Relaxed point defects in InIBr (C2)

Each is one defect in a periodic cell, named by the atoms that it adds and removes. Nearby atoms may have rearranged, and its site needn't be the most stable one. Unless it was free, the lattice is the bulk crystal's, which may come from another functional.

One interstitial Mg atom (Br16I16In16Mg, charge -2), relaxed in r2SCAN+rVV10:
49
Lattice="-10.1043 -8.6073 -0.3245 10.1043 -8.6073 0.3245 0.6974 -8.6073 10.9976" pbc="T T T"
Br -7.518 -10.832 -0.158
In -5.05 -12.986 -0.034
Br -2.038 -11.595 -0.006
In 0.037 -3.74 0.021
Br -7.127 -7.109 0.144
Br 3.123 -7.592 0.241
Br 7.425 -10.921 0.334
In 9.975 -8.587 0.355
I -4.602 -10.114 2.215
I -0.221 -14.464 2.283
I 0.481 -5.881 2.379
I 4.705 -9.952 2.759
Mg 2.72 -7.703 2.838
I 0.754 -9.967 2.91
I -5.174 -14.464 2.974
I -0.142 -18.719 3.109
I 5.641 -14.498 3.369
Br -7.328 -10.87 5.145
Br 2.427 -15.744 5.175
In -4.742 -12.316 5.341
Br -1.999 -10.938 5.284
In -4.54 -8.616 5.294
Br 2.296 -7.589 5.434
In 0.324 -4.389 5.373
In 0.68 -17.601 5.505
In 0.012 -9.185 5.488
In -4.337 -16.931 5.569
Br -1.401 -15.839 5.607
In 5.39 -13.125 5.696
Br 7.423 -11.605 5.672
Br -1.574 -7.171 5.662
In 0.492 -13.276 5.842
Br 3.375 -11.611 5.806
I -4.921 -14.497 7.565
I 0.007 -18.728 7.916
I 5.338 -14.608 7.97
I 0.705 -10.146 7.985
I -4.041 -18.73 8.406
I 0.762 -23.189 8.673
I 5.404 -18.744 8.665
I 0.961 -14.515 8.78
In -4.482 -13.255 10.506
Br -2.601 -15.842 10.72
Br 2.721 -20.193 10.825
In -4.693 -17.585 10.812
In 0.349 -16.949 10.762
In 0.705 -21.705 10.949
Br 7.679 -15.746 10.996
In 6.112 -17.776 11.164

One interstitial Be atom (BeBr16I16In16, charge +2), loosely relaxed in r2SCAN+rVV10:
49
Lattice="-10.1043 -8.6073 -0.3245 10.1043 -8.6073 0.3245 0.6974 -8.6073 10.9976" pbc="T T T"
Br -7.186 -7.129 -0.182
In -5.011 -12.795 -0.052
In -0.151 -4.265 0.004
Br -2.116 -11.455 0.153
In 5.022 -8.889 0.247
Br 6.889 -7.238 0.253
In 10.042 -8.587 0.361
Br 2.796 -7.608 1.029
I -5.195 -10.093 2.093
I -0.303 -5.764 2.248
I -0.146 -14.493 2.281
I 4.717 -10.252 2.656
Be 2.698 -8.825 2.835
I 0.679 -10.248 3.003
I -4.395 -14.363 3.086
I 0.499 -18.7 3.234
I 5.561 -14.504 3.373
Br 2.614 -7.613 4.644
In -4.553 -12.871 5.333
In -4.632 -8.593 5.296
Br -6.573 -11.327 5.398
In 0.384 -8.894 5.421
Br -1.478 -7.24 5.425
In 0.461 -17.277 5.541
Br 2.489 -15.738 5.519
Br 7.525 -11.457 5.497
Br -2.477 -11.395 5.465
In -4.284 -17.21 5.583
In 0.555 -13.098 5.637
Br -1.527 -15.675 5.744
In 5.54 -13.083 5.685
In 10.423 -12.797 5.694
Br 3.513 -11.565 5.839
I -4.934 -14.459 7.537
I 0.334 -18.852 7.756
I 0.666 -10.11 7.77
I 5.71 -14.507 7.989
I -4.336 -18.845 8.568
I 0.396 -23.115 8.663
I 0.922 -14.452 8.791
I 5.448 -18.701 8.888
Br -2.471 -15.675 10.583
In 0.292 -17.21 10.734
In -4.552 -13.097 10.685
Br 2.593 -20.162 10.814
In -4.46 -17.274 10.788
Br -1.527 -11.395 10.878
Br 2.57 -11.333 10.94
In 0.569 -21.684 10.963

One interstitial Be atom (BeBr16I16In16), loosely relaxed in r2SCAN+rVV10:
49
Lattice="-10.1043 -8.6073 -0.3245 10.1043 -8.6073 0.3245 0.6974 -8.6073 10.9976" pbc="T T T"
In 0.216 -13.194 0.009
In -4.757 -12.729 -0.007
Br -1.79 -11.447 0.004
In -0.088 -16.972 0.166
Br 2.363 -14.987 0.195
In -5.31 -8.239 0.203
Br -2.012 -3.682 0.203
In 4.957 -8.669 0.251
Br 6.983 -7.14 0.264
Br 2.107 -2.942 0.255
Br 2.965 -7.139 0.627
Be -2.467 -5.708 1.042
I -0.287 -6.147 2.235
I -4.801 -10.389 2.333
I -0.548 -14.348 2.409
I 5.098 -10.352 2.365
I -4.33 -5.919 2.481
I -4.698 -14.432 3.105
I 0.305 -18.773 3.167
I 0.46 -10.314 3.248
In -4.667 -8.687 5.052
Br 2.37 -15.812 5.266
Br 7.441 -11.705 5.333
Br 2.357 -7.204 5.298
In 0.288 -17.278 5.431
In -4.757 -12.912 5.352
In 0.382 -12.986 5.506
Br 3.427 -11.762 5.454
Br -2.659 -11.494 5.541
In 0.408 -8.824 5.531
In 5.339 -8.551 5.491
Br -1.632 -7.305 5.496
In 0.313 -21.528 5.628
Br -6.777 -11.406 5.639
Br -1.709 -15.73 5.703
In 5.485 -12.191 6.888
I -4.903 -14.606 7.515
I 0.141 -18.787 7.7
I 0.451 -10.227 7.87
I 5.568 -14.619 8.028
I -4.508 -18.758 8.407
I 1.372 -14.563 8.531
I 0.259 -23.05 8.616
I 5.783 -18.542 8.857
Br -1.894 -15.677 10.358
Br 2.713 -19.952 10.721
In 5.4 -21.464 10.806
In 0.76 -17.496 10.882
In 1.128 -13.367 10.908

One interstitial Be atom (BeBr16I16In16, charge +1, atomic moments summing to 0.7 μB), loosely relaxed in r2SCAN+rVV10:
49
Lattice="-10.1043 -8.6073 -0.3245 10.1043 -8.6073 0.3245 0.6974 -8.6073 10.9976" pbc="T T T"
In -5.001 -12.927 -0.064
In -0.092 -4.204 0.019
Br -2.188 -2.715 -0.032
Br -2.095 -11.496 0.161
In 5.346 -9.242 0.195
In 9.929 -8.478 0.33
Br 2.899 -7.744 1.007
I -5.166 -10.067 2.054
I -0.055 -14.476 2.299
I -0.303 -5.733 2.254
Be 2.789 -8.814 2.861
I 4.709 -10.28 3.002
I -4.379 -14.507 3.057
I 0.687 -10.264 3.055
I 0.392 -18.681 3.25
I 5.448 -14.42 3.369
Br 2.535 -7.531 4.7
Br -6.675 -11.463 5.136
Br -2.523 -11.394 5.121
In -4.577 -12.898 5.242
In -4.646 -8.645 5.317
In 0.348 -8.861 5.418
Br -1.539 -7.22 5.366
In 0.424 -17.283 5.578
In -4.359 -17.247 5.574
Br 2.443 -15.735 5.556
In 0.519 -13.084 5.642
Br 7.463 -11.499 5.618
In 5.442 -13.099 5.74
In 10.404 -12.799 5.699
Br -1.563 -15.691 5.776
Br 3.383 -11.679 6.199
I -4.887 -14.4 7.509
I 0.366 -18.851 7.796
I 0.433 -10.105 7.795
I 5.73 -14.601 7.993
I 0.569 -23.066 8.638
I -4.251 -18.844 8.601
I 5.386 -18.716 8.557
I 0.914 -14.424 8.818
Br -2.442 -15.599 10.593
In -4.569 -12.919 10.618
In -4.414 -17.215 10.771
In 0.392 -17.134 10.836
Br -6.434 -15.668 10.762
Br 2.619 -20.1 10.852
In 0.614 -21.666 10.974
Br 2.609 -11.273 10.953
Br 7.662 -15.765 11.125

One interstitial Be atom (BeBr16I16In16, charge -1, atomic moments summing to 0.7 μB), loosely relaxed in r2SCAN+rVV10:
49
Lattice="-10.1043 -8.6073 -0.3245 10.1043 -8.6073 0.3245 0.6974 -8.6073 10.9976" pbc="T T T"
In -5.136 -8.858 -0.146
Br -1.94 -11.416 0.018
Br -7.11 -7.261 -0.026
In 3.888 -4.573 0.222
In 9.767 -8.619 0.345
In -0.771 -4.542 0.508
Br 7.397 -10.849 0.757
I -5.194 -10.378 2.083
I -0.013 -14.458 2.238
I 1.643 -5.999 2.557
I 4.239 -9.25 2.78
I 0.42 -10.266 3.089
I 0.538 -18.824 3.176
I 5.525 -14.51 3.244
I -4.754 -14.376 3.51
Be 3.382 -7.173 3.701
Br -2.468 -11.67 4.83
In -9.637 -12.938 5.125
In -4.65 -8.657 5.163
Br -6.845 -11.465 5.292
Br 7.502 -11.498 5.297
Br 2.509 -15.865 5.403
Br -1.567 -15.824 5.391
In 0.264 -8.953 5.407
Br -1.49 -7.146 5.351
In 0.463 -17.378 5.483
In 5.483 -13.049 5.529
In -4.316 -17.441 5.586
In 0.458 -13.144 5.708
Br 2.576 -7.577 5.723
Br 3.457 -11.555 5.806
In -4.593 -12.559 5.969
I -4.738 -14.703 7.702
I 0.153 -18.792 7.775
I 5.6 -14.554 7.762
I 0.265 -10.254 7.767
I -4.266 -10.561 8.103
I -4.451 -19.023 8.623
I 0.84 -23.083 8.657
I 0.52 -14.425 8.654
Br 3.761 -16.202 10.328
In -4.44 -13.108 10.623
In 0.87 -17.033 10.705
Br -2.406 -15.941 10.735
Br 2.161 -11.435 10.844
Br 2.816 -20.118 10.88
In 0.721 -21.6 10.952
In 6.08 -17.538 11.021
Br 7.681 -15.477 11.113

One interstitial Be atom (BeBr16I16In16, charge -2), relaxed in r2SCAN+rVV10:
49
Lattice="-10.1043 -8.6073 -0.3245 10.1043 -8.6073 0.3245 0.6974 -8.6073 10.9976" pbc="T T T"
In -4.608 -13.222 -0.079
Br -2.036 -15.063 0.196
Br -1.798 -11.39 0.223
In 5.601 -8.389 0.217
In 4.748 -12.407 0.425
In 0.247 -17.329 0.468
Br 2.643 -6.427 0.816
Be 1.219 -4.938 0.776
Br 7.803 -10.255 0.951
I -0.726 -5.31 1.969
I -5.387 -10.486 2.064
I 1.026 -14.147 2.399
I 4.353 -10.132 2.57
I -4.631 -14.62 3.135
I 0.288 -10.151 3.24
I 5.456 -14.623 3.318
I 0.471 -18.707 3.571
Br -2.59 -11.614 5.035
Br -1.611 -15.725 5.141
Br 2.684 -15.975 5.259
Br 2.46 -7.266 5.328
In 5.372 -8.921 5.406
In 0.386 -4.284 5.383
In -4.574 -13.152 5.464
Br 7.381 -11.692 5.524
Br -6.635 -11.643 5.473
In 0.362 -8.688 5.513
Br -1.634 -7.117 5.539
In 0.411 -12.993 5.59
In -4.522 -8.947 5.551
In 5.392 -13.282 5.671
In 0.454 -16.993 5.937
Br 3.375 -11.737 5.964
I -4.434 -14.623 7.703
I 0.115 -18.997 7.765
I 0.304 -10.119 7.835
I 5.448 -14.718 8.012
I 0.736 -14.972 8.342
I 1.322 -22.964 8.54
I -4.355 -19.122 8.556
I 5.95 -18.992 8.804
In -1.448 -12.769 9.998
Br 2.673 -20.017 10.699
Br 2.143 -11.828 10.659
In -4.287 -17.625 10.813
Br -2.161 -16.238 10.819
Br -6.04 -15.818 10.773
In 0.872 -17.313 10.886
In 0.708 -21.86 10.982

One interstitial Cu atom (Br16CuI16In16, charge +1), loosely relaxed in r2SCAN+rVV10:
49
Lattice="-10.1043 -8.6073 -0.3245 10.1043 -8.6073 0.3245 0.6974 -8.6073 10.9976" pbc="T T T"
In -4.993 -12.929 -0.159
In -5.062 -8.696 -0.158
In -0.012 -17.185 0.04
In -0.037 -13.038 -0.001
Br -7.082 -7.156 -0.042
Br -2.019 -11.458 0.076
In 5.039 -8.682 0.181
Br 3.006 -7.146 0.257
Br -2.127 -3.269 0.295
Cu -2.672 -5.37 1.492
I -5.066 -10.146 2.124
I -0.083 -14.51 2.275
I -0.184 -5.964 2.295
I 4.96 -10.204 2.42
I -4.626 -14.479 3.049
I 0.448 -18.802 3.213
I 0.425 -10.195 3.228
I 5.434 -14.444 3.332
In -4.697 -13.009 5.329
Br -2.682 -11.458 5.27
Br 2.419 -15.764 5.389
Br -6.699 -11.442 5.429
In -4.675 -8.71 5.406
Br 2.352 -7.157 5.405
In 0.385 -17.293 5.472
In 0.351 -12.929 5.48
Br 7.48 -11.448 5.536
In 0.342 -8.715 5.512
In 0.407 -21.524 5.603
Br -1.643 -15.763 5.587
In 5.395 -8.611 5.619
Br -1.682 -7.173 5.56
In 5.463 -12.958 5.703
Br 3.407 -11.477 5.709
I -4.794 -14.507 7.595
I 0.305 -18.774 7.765
I 0.301 -10.193 7.806
I 5.36 -14.475 7.939
I -4.237 -18.748 8.549
I 0.794 -23.145 8.738
I 0.84 -14.533 8.673
I 5.843 -18.772 8.891
Br -2.32 -15.712 10.681
Br 2.663 -20.055 10.887
In 0.775 -17.364 10.948
Br 2.736 -11.466 10.948
In 5.502 -21.507 10.988
In 0.839 -13.117 10.955
Br 7.756 -15.748 11.073

One interstitial Cu atom (Br16CuI16In16, charge +3), relaxed in r2SCAN+rVV10:
49
Lattice="-10.1043 -8.6073 -0.3245 10.1043 -8.6073 0.3245 0.6974 -8.6073 10.9976" pbc="T T T"
Br -1.913 -2.921 0
In 0.169 -13.017 0.081
Br -1.864 -11.488 0.188
In 5.151 -8.617 0.318
Br 3.096 -7.186 0.451
Br 2.086 -2.972 0.56
I -4.949 -10.069 1.665
I 0.132 -14.603 2.285
I 5.234 -10.315 2.393
I 0.066 -5.747 2.463
I -4.214 -14.243 2.844
Cu 1.239 -3.449 2.966
I -0.396 -18.643 3.241
I 0.189 -10.212 3.245
I 5.549 -15.621 4.032
Br -7.207 -11.442 4.396
In -5.028 -12.716 4.909
Br -3.254 -10.711 4.98
Br 3.17 -11.948 5.227
Br 2.08 -15.865 5.447
Br 2.337 -7.152 5.381
In 0.188 -13.196 5.492
Br 7.205 -11.871 5.496
In 5.399 -8.506 5.476
In 0.037 -17.338 5.638
In 5.199 -13.348 5.629
In 0.62 -8.981 5.585
In 0.145 -21.568 5.806
Br -1.921 -15.747 5.953
Br -1.488 -7.311 6.124
In 6.219 -16.977 6.538
I -5.101 -14.023 7.271
I 0.18 -18.932 7.827
I 0.447 -10.39 7.861
I 5.113 -14.753 8.037
I -4.462 -18.714 8.241
I 1.112 -14.512 8.725
I 0.914 -23.086 8.777
I 5.723 -18.681 8.807
In -4.249 -17.129 10.432
Br -2.237 -15.567 10.393
In -4.193 -13.033 10.514
In -9.294 -17.194 10.594
In -4.118 -21.336 10.749
Br 7.894 -15.828 10.849
Br -6.172 -15.49 10.753
Br 2.819 -19.988 10.991
In 0.834 -17.367 10.971
In 0.761 -13.1 10.986

One interstitial Cu atom (Br16CuI16In16, charge -1), loosely relaxed in r2SCAN+rVV10:
49
Lattice="-10.1043 -8.6073 -0.3245 10.1043 -8.6073 0.3245 0.6974 -8.6073 10.9976" pbc="T T T"
In -5.186 -12.737 -0.154
In -5.062 -8.674 -0.141
Br -7.081 -7.161 0.027
Br -1.988 -11.441 0.082
In -9.933 -8.893 0.058
Br 2.946 -7.095 0.152
Br 2.341 -2.461 0.202
Br -2.157 -3.197 0.399
Cu -2.309 -5.154 1.724
I -0.065 -14.441 2.213
I -4.768 -10.058 2.186
I 4.807 -10.079 2.42
I -0.091 -6.04 2.551
I -4.868 -14.448 3.038
I 5.664 -14.453 3.325
I 0.284 -10.163 3.263
I 0.371 -18.757 3.487
Br 2.6 -15.846 4.841
Br -1.868 -15.887 5.136
Br -2.708 -11.548 5.279
In -4.757 -13.044 5.361
In 0.331 -12.966 5.377
Br -6.708 -11.428 5.438
In 0.306 -4.361 5.402
Br 3.341 -11.53 5.57
Br 7.39 -11.472 5.588
In 0.251 -8.826 5.63
In 5.406 -8.625 5.6
Br 2.31 -7.333 5.583
In 5.34 -17.289 5.69
In 5.385 -13.016 5.672
In 0.419 -16.972 5.777
Br -1.764 -7.319 5.971
I -4.803 -14.518 7.635
I 0.278 -18.966 7.727
I 0.307 -10.451 7.848
I 5.157 -14.447 7.948
I 0.62 -15.045 7.98
I -4.061 -18.663 8.531
I 0.833 -23.129 8.724
I 5.835 -18.727 8.895
In 0.608 -17.281 10.679
Br -2.348 -15.627 10.747
In 1.125 -13.244 10.701
In 0.718 -21.601 10.927
Br 2.67 -19.955 10.913
In 5.75 -21.373 11.097
Br 7.739 -15.685 11.106
In 5.725 -17.189 11.155

One interstitial Cu atom (Br16CuI16In16, atomic moments summing to 0.7 μB), loosely relaxed in r2SCAN+rVV10:
49
Lattice="-10.1043 -8.6073 -0.3245 10.1043 -8.6073 0.3245 0.6974 -8.6073 10.9976" pbc="T T T"
In -9.981 -8.652 -0.272
Br -2.002 -11.442 0.004
Br -7.091 -7.173 -0.01
In 0.466 -4.662 0.016
In 5.015 -8.544 0.165
Br 2.951 -7.027 0.249
Br -2.031 -3.412 0.296
Cu -2.555 -5.429 1.559
I -4.954 -10.137 2.154
I -0.09 -14.456 2.254
I 4.965 -10.113 2.386
I -0.284 -6.144 2.565
I -4.661 -14.435 3.05
I 0.395 -18.872 3.209
I 5.466 -14.472 3.322
I 0.33 -10.219 3.257
Br 2.425 -15.818 5.173
Br -2.711 -11.467 5.34
In 0.379 -17.301 5.45
In -4.732 -13.008 5.359
In -4.674 -8.718 5.415
Br -1.688 -15.821 5.459
Br -6.74 -11.456 5.453
Br 7.443 -11.465 5.53
Br 2.325 -7.228 5.452
In 0.324 -4.365 5.501
In 0.39 -13.01 5.603
Br 3.389 -11.476 5.619
In 0.292 -8.774 5.555
In 5.359 -8.584 5.576
In 5.424 -12.979 5.66
Br -1.742 -7.278 5.892
I -4.779 -14.516 7.617
I 0.308 -18.774 7.731
I 0.364 -10.292 7.833
I 5.227 -14.45 7.917
I -4.126 -18.696 8.485
I 0.662 -14.613 8.497
I 0.845 -23.111 8.723
I 5.834 -18.694 8.908
Br -2.369 -15.745 10.714
In -4.397 -21.413 10.777
In -4.414 -17.359 10.83
Br 2.681 -19.992 10.905
In 0.683 -17.251 10.923
Br 2.873 -11.153 10.881
In 0.704 -21.607 10.973
In 5.711 -21.403 11.036
Br 7.714 -15.608 11.042

One interstitial Cu atom (Br16CuI16In16, charge +2, atomic moments summing to 0.8 μB), relaxed in r2SCAN+rVV10:
49
Lattice="-10.1043 -8.6073 -0.3245 10.1043 -8.6073 0.3245 0.6974 -8.6073 10.9976" pbc="T T T"
In -5.044 -4.333 -0.16
In -5.002 -8.608 -0.13
Br -7.045 -7.107 -0.072
In 0.013 -17.198 0.014
Br -1.985 -11.486 0.009
In 5.202 -8.817 0.245
Br -1.937 -2.967 0.151
Br 3.037 -7.335 0.508
I -5.045 -10.159 2.094
I -0.061 -14.486 2.236
I 0.264 -5.745 2.371
I 5.049 -10.286 2.515
Cu 2.708 -6.656 2.823
I -4.95 -14.358 2.954
I 0.361 -10.29 3.142
I 0.332 -18.764 3.241
I 5.464 -14.488 3.427
Br 2.376 -7.331 5.141
Br -2.758 -11.574 5.184
In -4.713 -8.601 5.313
In -4.517 -17.383 5.425
Br 2.346 -15.716 5.401
In -4.849 -12.98 5.39
Br -6.825 -11.394 5.416
In 0.208 -8.807 5.402
In 0.303 -17.215 5.469
In 0.361 -12.936 5.503
Br -1.683 -7.145 5.487
In 0.285 -21.377 5.647
Br -1.746 -15.697 5.565
In 5.348 -13.052 5.733
Br 7.391 -11.5 5.66
Br 3.377 -11.462 5.848
I -4.963 -14.562 7.568
I 0.249 -10.162 7.745
I 0.202 -18.718 7.759
I 5.389 -14.559 8.005
I -4.195 -18.709 8.571
I 0.709 -23.155 8.658
I 0.956 -14.555 8.749
I 5.861 -18.783 8.901
In -4.29 -21.371 10.67
Br 2.724 -20.065 10.815
Br -2.253 -15.697 10.783
In 0.751 -21.652 10.933
In 0.525 -17.39 10.903
In 0.851 -12.976 10.931
Br 2.824 -11.385 10.9
Br 7.787 -15.758 11.159

One interstitial Cu atom (Br16CuI16In16, charge -2, atomic moments summing to 0.7 μB), loosely relaxed in r2SCAN+rVV10:
49
Lattice="-10.1043 -8.6073 -0.3245 10.1043 -8.6073 0.3245 0.6974 -8.6073 10.9976" pbc="T T T"
In -5.428 -8.856 -0.153
Br -1.964 -11.402 0.016
Br 2.948 -7.072 0.147
Br -7.285 -6.861 0.156
Br 2.407 -2.233 0.152
In 0.276 -17.216 0.364
Br -2.082 -3.295 0.379
Cu -2.353 -5.44 1.445
I -0.366 -14.35 2.282
I -4.687 -10.183 2.387
I 4.911 -10.075 2.392
I -0.111 -6.051 2.546
I -4.897 -14.436 3.061
I 5.679 -14.565 3.315
I 0.226 -10.188 3.257
I 0.471 -18.694 3.494
Br 2.566 -15.749 4.876
Br -1.853 -15.881 5.223
Br 7.461 -11.516 5.257
In -4.819 -8.764 5.271
In -4.774 -13.081 5.401
In 0.383 -12.966 5.412
In 0.271 -4.301 5.367
Br -2.679 -11.646 5.476
Br 3.377 -11.578 5.465
In 5.455 -13.03 5.62
In 0.253 -8.83 5.612
Br 2.311 -7.347 5.569
Br -6.737 -11.493 5.673
In 5.436 -8.716 5.737
In 0.438 -16.945 5.812
Br -1.769 -7.346 5.956
I 0.23 -18.915 7.746
I -4.82 -14.625 7.651
I 0.361 -10.436 7.846
I 5.242 -14.405 7.929
I 0.648 -14.977 8.062
I -4.038 -18.818 8.257
I 0.738 -23.082 8.707
I 5.883 -18.722 8.91
Br -2.357 -15.723 10.729
In -4.307 -21.223 10.825
In 0.465 -17.133 10.759
In 1.233 -13.161 10.765
In -4.274 -12.913 10.768
In 0.754 -21.603 10.964
Br 2.714 -20.003 10.952
In 5.712 -17.176 11.139
Br 7.678 -15.592 11.06

One interstitial Cu atom (Br16CuI16In16, charge -3), relaxed in r2SCAN+rVV10:
49
Lattice="-10.1043 -8.6073 -0.3245 10.1043 -8.6073 0.3245 0.6974 -8.6073 10.9976" pbc="T T T"
In -0.149 -13.16 0.003
Br 1.939 -11.696 0.119
Br 3.263 -7.22 0.123
Br -6.99 -7.081 0.126
In -0.045 -0.221 0.064
In 4.996 -12.877 0.203
Br -2.105 -11.584 0.216
In 5.332 -8.905 0.198
Br 7.519 -10.671 0.408
Cu 1.013 -3.711 1.957
I -5.079 -10.141 2.101
I -0.179 -14.681 2.281
I 4.488 -10.087 2.549
I 0.578 -6.066 2.648
I -3.733 -5.651 2.78
I -5.103 -14.485 2.983
I 0.332 -18.82 3.176
I 0.345 -10.26 3.212
Br 3.136 -15.003 4.852
Br -2.726 -11.416 5.205
Br -6.501 -11.577 5.294
In -4.67 -8.828 5.348
In -4.413 -13.347 5.391
In 5.234 -13.268 5.434
In 0.424 -21.246 5.467
In 0.549 -13.095 5.5
Br -2.233 -15.127 5.595
In 0.336 -8.946 5.577
In 5.49 -8.821 5.641
Br 7.252 -11.48 5.671
In 0.515 -16.618 5.812
Br 3.451 -11.422 5.845
Br 2.42 -7.533 5.813
Br -1.665 -7.418 5.785
I -5.221 -14.356 7.822
I 0.218 -10.513 7.827
I 0.456 -18.91 7.918
I 5.606 -14.43 7.9
I 1.192 -14.712 8.409
I -4.31 -18.756 8.571
I 0.717 -23.17 8.699
I 5.309 -18.751 8.823
Br -2.221 -15.818 10.511
In 1.001 -17.193 10.615
In -4.31 -17.256 10.833
Br 2.682 -11.646 10.867
Br 7.771 -15.651 11.013
In -0.075 -13.222 10.967
In 5.53 -13.017 11.093

One interstitial Zn atom (Br16I16In16Zn, charge +2), relaxed in r2SCAN+rVV10:
49
Lattice="-10.1043 -8.6073 -0.3245 10.1043 -8.6073 0.3245 0.6974 -8.6073 10.9976" pbc="T T T"
Br -7.129 -7.133 -0.13
In 0.01 -17.197 0.025
In -5.01 -12.83 -0.047
In -0.09 -4.315 0.013
Br -2.144 -2.809 -0.038
Br -2.066 -11.495 0.087
Br 2.896 -7.48 0.772
I -5.138 -10.14 2.115
I -0.241 -5.839 2.247
I -0.101 -14.48 2.277
I 4.93 -10.219 2.571
Zn 2.705 -8.799 2.832
I -4.457 -14.433 3.079
I 0.478 -10.22 3.083
I 0.431 -18.74 3.218
I 5.508 -14.482 3.381
Br 2.519 -7.473 4.893
In -4.602 -12.917 5.322
In -4.71 -8.591 5.308
Br -6.633 -11.397 5.397
Br -2.548 -11.41 5.368
In 0.418 -17.298 5.513
Br 2.427 -15.74 5.463
In 0.297 -8.81 5.505
Br -1.583 -7.172 5.5
In -4.333 -17.231 5.606
In 0.475 -13.085 5.619
Br 7.47 -11.495 5.571
Br -1.568 -15.696 5.7
In 5.434 -13.055 5.69
In 10.417 -12.829 5.694
Br 3.442 -11.479 5.761
I -4.85 -14.464 7.567
I 0.304 -18.854 7.742
I 0.491 -10.159 7.791
I 5.483 -14.503 7.991
I -4.314 -18.849 8.586
I 0.616 -23.107 8.66
I 0.872 -14.467 8.765
I 5.617 -18.771 8.865
Br -2.433 -15.701 10.636
In 0.332 -17.238 10.719
In -4.472 -13.087 10.714
In -4.425 -17.3 10.82
Br 2.659 -20.083 10.895
Br 2.634 -11.393 10.946
In 0.668 -21.661 10.964
In 5.814 -17.422 11.15
Br 7.689 -15.778 11.16

One interstitial Zn atom (Br16I16In16Zn), loosely relaxed in r2SCAN+rVV10:
49
Lattice="-10.1043 -8.6073 -0.3245 10.1043 -8.6073 0.3245 0.6974 -8.6073 10.9976" pbc="T T T"
In -4.982 -12.88 -0.153
In -9.983 -8.658 -0.215
In 0.084 -12.988 0.004
Br -7.113 -7.109 -0.039
Br -1.964 -11.471 0.106
Br -2.037 -2.767 0.606
I -0.109 -14.482 2.246
I -4.84 -10.187 2.206
I 4.729 -9.97 2.417
I -0.121 -5.674 2.6
I -4.855 -14.448 3.099
Zn 8.895 -11.929 3.088
I 5.639 -14.668 3.247
I 0.358 -10.091 3.227
I 0.646 -18.792 3.439
Br -1.862 -16.082 4.963
Br 2.497 -15.917 5.03
Br 7.493 -11.557 5.151
In 0.378 -12.94 5.311
Br -2.645 -11.49 5.253
In -4.67 -8.715 5.345
In -9.416 -13.093 5.378
In -4.657 -13.036 5.412
In 5.393 -13.151 5.453
Br 3.426 -11.567 5.509
In 0.302 -8.857 5.639
Br 2.357 -7.324 5.635
Br -6.652 -11.48 5.689
In 5.321 -8.634 5.666
In 0.329 -16.937 5.957
Br -1.676 -7.324 5.955
I -4.536 -14.561 7.646
I 0.187 -18.98 7.777
I 5.367 -14.392 7.845
I 0.397 -10.481 7.851
I 0.251 -14.939 8.063
I -4.031 -18.806 8.371
I 0.813 -23.144 8.772
I 5.926 -18.73 8.945
In 1.205 -13.05 10.608
In 0.24 -17.18 10.719
Br -2.601 -15.959 10.732
In -4.711 -17.621 10.779
In -4.378 -12.938 10.831
Br 2.77 -20.04 10.906
Br 3.127 -10.836 11.018
In 5.645 -17.132 11.133
Br 3.604 -15.58 11.054
Br 7.681 -15.608 11.081

One interstitial Zn atom (Br16I16In16Zn, charge -2), loosely relaxed in r2SCAN+rVV10:
49
Lattice="-10.1043 -8.6073 -0.3245 10.1043 -8.6073 0.3245 0.6974 -8.6073 10.9976" pbc="T T T"
In -5.168 -12.634 -0.085
In -5.458 -8.651 -0.058
In 0.03 -13.253 0.025
Br -2.097 -11.82 0.204
Br -7.827 -10.125 0.158
Br 2.799 -7.657 0.314
Br -6.885 -6.563 0.252
In 9.606 -9.018 0.551
I -4.544 -9.847 2.245
Zn -1.422 -4.095 2.153
I -0.24 -14.765 2.289
I 5.588 -10.052 2.321
I 0.321 -5.979 2.354
I -4.919 -14.425 3.001
I 6.394 -13.933 3.15
I 0.127 -10.227 3.184
I -0.507 -19.124 3.266
Br 3.223 -14.869 4.671
In -4.945 -12.966 5.285
Br -2.857 -11.512 5.259
Br -6.904 -11.339 5.338
In -4.347 -17.241 5.408
Br -1.735 -15.771 5.534
In 0.284 -13.214 5.464
In 0.242 -8.873 5.522
Br 2.297 -7.401 5.521
In 4.991 -13.102 5.614
Br 3.327 -11.186 5.556
In 0.888 -17.072 5.721
In 0.137 -21.51 5.777
In 5.383 -17.196 5.777
Br -1.782 -7.306 5.786
Br 7.131 -11.669 6.117
I -5.017 -14.433 7.569
I 0.184 -10.432 7.771
I 0.025 -19.105 7.921
I 5.15 -14.415 8.063
I 0.836 -14.938 8.305
I -4.25 -18.664 8.63
I 0.821 -23.377 8.777
I 6.002 -18.719 8.803
Br -2.529 -15.748 10.528
In 2.252 -13.281 10.548
In 0.236 -17.334 10.615
In -4.066 -13.008 10.614
Br -0.82 -12.135 10.807
Br 2.672 -20.233 11.042
Br 7.491 -15.343 10.952
In 5.811 -17.24 11.067
